Relaxed structures: Fm-3m Co2FeSi(100) on P63/mmc Ru(10-10)

3 cells of Co2FeSi(100) on 4 of Ru(10-10), with [001] along [1-210]; the film is strained by +1.8% and −3.4% in the plane and +0.9% along its normal. The learned potential PET-MAD placed the film on the substrate, for up to three pairs of terminations. DFT then relaxed up to 6 Å on each side of the interface, with the rest of the substrate held and the rest of the film rigid, and the same atoms of each slab alone.

The interface (30 Co, 15 Fe, 40 Ru and 15 Si atoms), relaxed in r2SCAN+rVV10:
100
Lattice="-5.3983 0 0 -2.6992 -8.5338 0 0 0 38.4" pbc="T T F"
Ru -5.397 -5.338 7.025
Ru -2.698 -5.338 7.025
Ru -5.397 -1.071 7.025
Ru -2.698 -1.071 7.025
Ru -6.746 -7.471 7.687
Ru -4.047 -7.471 7.687
Ru -4.047 -3.204 7.687
Ru -1.348 -3.204 7.687
Ru -6.749 -5.335 9.21
Ru -4.05 -5.335 9.21
Ru -4.05 -1.068 9.21
Ru -1.35 -1.068 9.21
Ru -5.399 -7.469 9.98
Ru -2.699 -7.469 9.98
Ru -5.399 -3.202 9.98
Ru -2.699 -3.202 9.98
Ru -5.399 -5.334 11.564
Ru -2.7 -5.334 11.564
Ru -5.399 -1.067 11.564
Ru -2.7 -1.067 11.564
Ru -6.75 -7.455 12.334
Ru -4.048 -7.455 12.332
Ru -4.051 -3.214 12.332
Ru -1.349 -3.213 12.334
Ru -4.054 -1.069 13.861
Ru -1.346 -1.067 13.861
Ru -6.749 -5.335 13.958
Ru -4.049 -5.335 13.956
Ru -5.399 -7.452 14.666
Ru -2.7 -7.455 14.672
Ru -5.399 -3.214 14.672
Ru -2.699 -3.216 14.667
Ru -5.399 -1.068 16.094
Ru -2.7 -1.068 16.053
Ru -5.398 -5.332 16.288
Ru -2.701 -5.337 16.288
Ru -6.739 -7.593 17.021
Ru -4.056 -7.593 17.022
Ru -4.043 -3.076 17.023
Ru -1.359 -3.077 17.021
Si -5.397 -1.069 18.482
Fe -2.699 -1.068 18.491
Si -5.398 -6.592 18.732
Fe -2.699 -6.511 18.73
Fe -5.399 -4.16 18.73
Si -2.7 -4.079 18.731
Co -6.754 -8.185 19.986
Co -4.042 -8.184 19.987
Co -4.055 -2.488 19.987
Co -1.343 -2.487 19.986
Co -6.748 -5.336 20.256
Co -4.049 -5.335 20.256
Fe -5.398 -1.069 21.397
Si -2.699 -1.069 21.391
Fe -5.399 -6.818 21.497
Si -2.699 -6.808 21.494
Si -5.398 -3.863 21.494
Fe -2.698 -3.853 21.497
Co -6.751 -8.208 22.878
Co -4.045 -8.208 22.878
Co -6.748 -5.336 22.905
Co -4.048 -5.336 22.905
Co -4.052 -2.463 22.878
Co -1.346 -2.463 22.878
Si -5.398 -6.758 24.289
Fe -2.699 -6.758 24.289
Fe -5.398 -3.913 24.289
Si -2.699 -3.913 24.289
Si -5.398 -1.069 24.289
Fe -2.699 -1.069 24.289
Co -6.748 -8.18 25.698
Co -4.048 -8.18 25.698
Co -6.748 -5.336 25.698
Co -4.048 -5.336 25.698
Co -4.048 -2.491 25.698
Co -1.349 -2.491 25.698
Fe -5.398 -6.758 27.107
Si -2.699 -6.758 27.107
Si -5.398 -3.913 27.107
Fe -2.699 -3.913 27.107
Fe -5.398 -1.069 27.107
Si -2.699 -1.069 27.107
Co -6.748 -8.18 28.516
Co -4.048 -8.18 28.516
Co -6.748 -5.336 28.516
Co -4.048 -5.336 28.516
Co -4.048 -2.491 28.516
Co -1.349 -2.491 28.516
Si -5.398 -6.758 29.924
Fe -2.699 -6.758 29.924
Fe -5.398 -3.913 29.924
Si -2.699 -3.913 29.924
Si -5.398 -1.069 29.924
Fe -2.699 -1.069 29.924
Co -6.748 -8.18 31.333
Co -4.048 -8.18 31.333
Co -6.748 -5.336 31.333
Co -4.048 -5.336 31.333
Co -4.048 -2.491 31.333
Co -1.349 -2.491 31.333

The strained slab of Fm-3m Co2FeSi(100) alone (30 Co, 15 Fe and 15 Si atoms), relaxed in r2SCAN+rVV10:
60
Lattice="-5.3983 0 0 -2.6992 -8.5338 0 0 0 25.92" pbc="T T F"
Fe -2.693 -6.76 6.567
Fe -5.392 -3.915 6.567
Fe -2.693 -1.07 6.567
Si -5.392 -6.76 6.657
Si -2.693 -3.915 6.657
Si -5.392 -1.071 6.657
Co -6.742 -8.182 8.037
Co -4.042 -8.182 8.038
Co -6.741 -5.337 8.038
Co -4.043 -5.338 8.037
Co -4.042 -2.492 8.038
Co -1.344 -2.493 8.037
Fe -5.392 -6.76 9.437
Si -2.693 -6.76 9.433
Si -5.392 -3.915 9.433
Fe -2.693 -3.915 9.437
Fe -5.392 -1.071 9.437
Si -2.693 -1.07 9.433
Co -6.742 -8.182 10.855
Co -4.043 -8.182 10.855
Co -6.742 -5.338 10.855
Co -4.043 -5.338 10.855
Co -4.043 -2.493 10.855
Co -1.343 -2.493 10.855
Si -5.392 -6.76 12.256
Fe -2.693 -6.76 12.256
Fe -5.392 -3.915 12.256
Si -2.693 -3.915 12.256
Si -5.392 -1.071 12.256
Fe -2.693 -1.071 12.256
Co -6.742 -8.182 13.664
Co -4.043 -8.182 13.664
Co -6.742 -5.338 13.664
Co -4.043 -5.338 13.664
Co -4.043 -2.493 13.664
Co -1.343 -2.493 13.664
Fe -5.392 -6.76 15.073
Si -2.693 -6.76 15.073
Si -5.392 -3.915 15.073
Fe -2.693 -3.915 15.073
Fe -5.392 -1.071 15.073
Si -2.693 -1.071 15.073
Co -6.742 -8.182 16.482
Co -4.043 -8.182 16.482
Co -6.742 -5.338 16.482
Co -4.043 -5.338 16.482
Co -4.043 -2.493 16.482
Co -1.343 -2.493 16.482
Si -5.392 -6.76 17.891
Fe -2.693 -6.76 17.891
Fe -5.392 -3.915 17.891
Si -2.693 -3.915 17.891
Si -5.392 -1.071 17.891
Fe -2.693 -1.071 17.891
Co -6.742 -8.182 19.299
Co -4.043 -8.182 19.299
Co -6.742 -5.338 19.299
Co -4.043 -5.338 19.299
Co -4.043 -2.493 19.299
Co -1.343 -2.493 19.299

The interface (30 Co, 15 Fe, 40 Ru and 15 Si atoms), relaxed in r2SCAN+rVV10:
100
Lattice="-5.3983 0 0 -2.6992 -8.5338 0 0 0 38.4" pbc="T T F"
Ru -5.397 -5.338 6.994
Ru -2.698 -5.338 6.994
Ru -5.397 -1.071 6.994
Ru -2.698 -1.071 6.994
Ru -6.746 -7.471 7.656
Ru -4.047 -7.471 7.656
Ru -4.047 -3.204 7.656
Ru -1.348 -3.204 7.656
Ru -6.749 -5.335 9.18
Ru -4.05 -5.335 9.18
Ru -4.05 -1.068 9.18
Ru -1.35 -1.068 9.18
Ru -5.399 -7.469 9.949
Ru -2.699 -7.469 9.949
Ru -5.399 -3.202 9.949
Ru -2.699 -3.202 9.949
Ru -5.399 -5.334 11.534
Ru -2.7 -5.334 11.534
Ru -5.399 -1.067 11.534
Ru -2.7 -1.067 11.534
Ru -6.748 -7.482 12.298
Ru -4.049 -7.482 12.297
Ru -4.05 -3.187 12.298
Ru -1.35 -3.187 12.297
Ru -6.749 -5.333 13.832
Ru -4.049 -5.336 13.831
Ru -4.049 -1.068 13.937
Ru -1.35 -1.068 13.94
Ru -5.403 -7.48 14.638
Ru -2.694 -7.482 14.641
Ru -5.395 -3.189 14.639
Ru -2.705 -3.187 14.641
Ru -5.399 -5.334 16.043
Ru -2.7 -5.334 16.042
Ru -5.399 -1.071 16.28
Ru -2.7 -1.064 16.28
Ru -4.047 -7.344 16.949
Ru -1.352 -3.326 16.949
Ru -6.748 -7.327 16.964
Ru -4.05 -3.342 16.964
Co -5.399 -5.335 18.506
Co -2.699 -5.335 18.505
Co -5.404 -8.326 18.759
Co -2.691 -8.324 18.761
Co -5.394 -2.344 18.759
Co -2.708 -2.346 18.761
Si -6.748 -6.752 19.917
Fe -4.05 -6.75 19.907
Si -4.049 -3.918 19.917
Fe -1.349 -3.919 19.907
Fe -4.049 -1.068 20.156
Si -1.35 -1.068 20.167
Co -5.399 -5.335 21.389
Co -2.699 -5.335 21.389
Co -5.395 -8.134 21.478
Co -2.701 -8.134 21.479
Co -5.402 -2.536 21.478
Co -2.697 -2.536 21.479
Fe -6.747 -6.73 22.821
Si -4.048 -6.73 22.811
Fe -4.05 -3.94 22.821
Si -1.351 -3.94 22.811
Si -4.049 -1.068 22.831
Fe -1.35 -1.068 22.835
Co -5.398 -8.18 24.244
Co -2.699 -8.18 24.244
Co -5.398 -5.335 24.244
Co -2.699 -5.335 24.244
Co -5.398 -2.49 24.244
Co -2.699 -2.49 24.244
Si -6.748 -6.757 25.653
Fe -4.049 -6.757 25.653
Si -4.049 -3.913 25.653
Fe -1.35 -3.913 25.653
Fe -4.049 -1.068 25.653
Si -1.35 -1.068 25.653
Co -5.398 -8.18 27.062
Co -2.699 -8.18 27.062
Co -5.398 -5.335 27.062
Co -2.699 -5.335 27.062
Co -5.398 -2.49 27.062
Co -2.699 -2.49 27.062
Fe -6.748 -6.757 28.471
Si -4.049 -6.757 28.471
Fe -4.049 -3.913 28.471
Si -1.35 -3.913 28.471
Si -4.049 -1.068 28.471
Fe -1.35 -1.068 28.471
Co -5.398 -8.18 29.879
Co -2.699 -8.18 29.879
Co -5.398 -5.335 29.879
Co -2.699 -5.335 29.879
Co -5.398 -2.49 29.879
Co -2.699 -2.49 29.879
Si -6.748 -6.757 31.288
Fe -4.049 -6.757 31.288
Si -4.049 -3.913 31.288
Fe -1.35 -3.913 31.288
Fe -4.049 -1.068 31.288
Si -1.35 -1.068 31.288

The strained slab of Fm-3m Co2FeSi(100) alone (30 Co, 15 Fe and 15 Si atoms), relaxed in r2SCAN+rVV10:
60
Lattice="-5.3983 0 0 -2.6992 -8.5338 0 0 0 25.92" pbc="T T F"
Co -2.694 -8.182 6.75
Co -5.393 -5.337 6.75
Co -2.694 -2.493 6.75
Co -5.393 -8.182 6.753
Co -2.694 -5.337 6.753
Co -5.393 -2.492 6.753
Si -6.743 -6.76 8.002
Fe -4.043 -6.759 7.99
Si -4.044 -3.915 8.002
Fe -1.344 -3.915 7.99
Fe -4.043 -1.07 7.99
Si -1.344 -1.07 8.002
Co -5.393 -8.181 9.484
Co -2.694 -8.183 9.483
Co -5.394 -5.338 9.483
Co -2.694 -5.337 9.484
Co -5.393 -2.492 9.484
Co -2.694 -2.493 9.483
Fe -6.743 -6.76 10.831
Si -4.043 -6.759 10.816
Fe -4.044 -3.915 10.831
Si -1.344 -3.915 10.816
Si -4.043 -1.07 10.816
Fe -1.345 -1.071 10.831
Co -5.393 -8.182 12.256
Co -2.694 -8.182 12.256
Co -5.393 -5.337 12.256
Co -2.694 -5.337 12.256
Co -5.393 -2.493 12.256
Co -2.694 -2.493 12.256
Si -6.743 -6.76 13.664
Fe -4.044 -6.76 13.664
Si -4.044 -3.915 13.664
Fe -1.345 -3.915 13.664
Fe -4.044 -1.07 13.664
Si -1.345 -1.07 13.664
Co -5.393 -8.182 15.073
Co -2.694 -8.182 15.073
Co -5.393 -5.337 15.073
Co -2.694 -5.337 15.073
Co -5.393 -2.493 15.073
Co -2.694 -2.493 15.073
Fe -6.743 -6.76 16.482
Si -4.044 -6.76 16.482
Fe -4.044 -3.915 16.482
Si -1.345 -3.915 16.482
Si -4.044 -1.07 16.482
Fe -1.345 -1.07 16.482
Co -5.393 -8.182 17.891
Co -2.694 -8.182 17.891
Co -5.393 -5.337 17.891
Co -2.694 -5.337 17.891
Co -5.393 -2.493 17.891
Co -2.694 -2.493 17.891
Si -6.743 -6.76 19.299
Fe -4.044 -6.76 19.299
Si -4.044 -3.915 19.299
Fe -1.345 -3.915 19.299
Fe -4.044 -1.07 19.299
Si -1.345 -1.07 19.299
